Relaxed structures from a DFT study of the aqueous cleavage of the Si-H bond of Si(OH)3-H by water; 3 further explicit waters

They can include metastable forms and fragments. Learned potentials proposed many of the starting structures.

The reactants' complex (12 H, 7 O and 1 Si atoms, singlet), relaxed in B3LYP-D4 in a continuum of water:
20
pbc="F F F"
O -1.3 -1.705 -1.128
Si -0.598 -2.327 0.221
O 1.036 -2.153 0.192
O -1.235 -1.659 1.583
H -0.888 -3.766 0.237
O -1.183 1.02 -1.257
O 1.453 1.352 -1.801
O -0.777 1.044 1.443
O 1.809 0.412 0.769
H -1.306 -0.721 -1.244
H 1.409 -1.263 0.41
H 2.53 0.602 1.39
H -1.788 1.532 -1.814
H -1.154 -0.678 1.675
H 1.73 1.084 -0.893
H -0.263 1.232 -1.567
H -1.063 1.218 0.513
H -1.152 1.752 1.988
H 1.757 2.267 -1.901
H 0.984 0.758 1.185

The products' complex (12 H, 7 O and 1 Si atoms, singlet), relaxed in B3LYP-D4 in a continuum of water:
20
pbc="F F F"
O 1.108 1.591 -2.516
Si 0.679 0.624 -1.27
O -0.624 1.227 -0.448
O 2.007 0.568 -0.331
H 0.166 3.771 0.995
O 0.209 -0.831 -1.834
O -0.424 -2.423 0.284
O -2.238 -0.54 0.993
O 1.87 -1.438 1.466
H 0.423 1.892 -3.13
H -0.509 2.062 0.035
H 2.018 -0.129 0.379
H -0.039 -1.516 -1.163
H -1.756 0.151 0.484
H 1.053 -1.893 1.152
H -0.73 -3.342 0.251
H -3.107 -0.605 0.57
H -1.187 -1.877 0.607
H 1.665 -1.142 2.367
H -0.584 3.849 1.109

An intermediate (12 H, 7 O and 1 Si atoms, singlet), relaxed in B3LYP-D4 in a continuum of water:
20
pbc="F F F"
O 0.732 -0.654 -1.62
Si -0.872 -0.118 -1.31
O -1.526 -0.543 0.241
O -1.67 0.855 -2.457
H -1.475 -1.394 -1.916
O 2.167 -1.026 0.672
O 0.14 2.034 1.988
O 0.147 -0.509 2.169
O -0.25 1.33 -0.53
H 1.719 -0.915 -0.21
H -2.029 -1.37 0.199
H -2.148 0.322 -3.109
H 2.495 -1.939 0.685
H 0.004 1.873 1.006
H 0.218 0.511 2.278
H 0.745 -1.486 -2.118
H 1.005 -0.781 1.67
H -0.587 -0.591 1.445
H 1.004 2.467 2.067
H 0.181 1.932 -1.151

An intermediate (12 H, 7 O and 1 Si atoms, singlet), relaxed in B3LYP-D4 in a continuum of water:
20
pbc="F F F"
O 0.782 -0.738 1.198
Si -0.418 0.958 1.342
O -1.583 -0.101 0.78
O -1.49 2.279 1.52
H 0.091 0.885 2.722
O 1.077 -1.926 -1.142
O 0.622 1.602 0.192
O 1.648 0.568 -2.157
O -1.676 -1.981 -1.248
H 1.671 -0.586 1.556
H -2.464 0.304 0.749
H -1.178 2.996 2.091
H 0.916 -1.201 0.31
H 0.115 -2.055 -1.319
H 1.325 -1.118 -1.651
H 0.382 2.509 -0.055
H 1.33 0.96 -1.309
H 2.594 0.779 -2.193
H -2.069 -2.792 -0.89
H -1.674 -1.343 -0.496
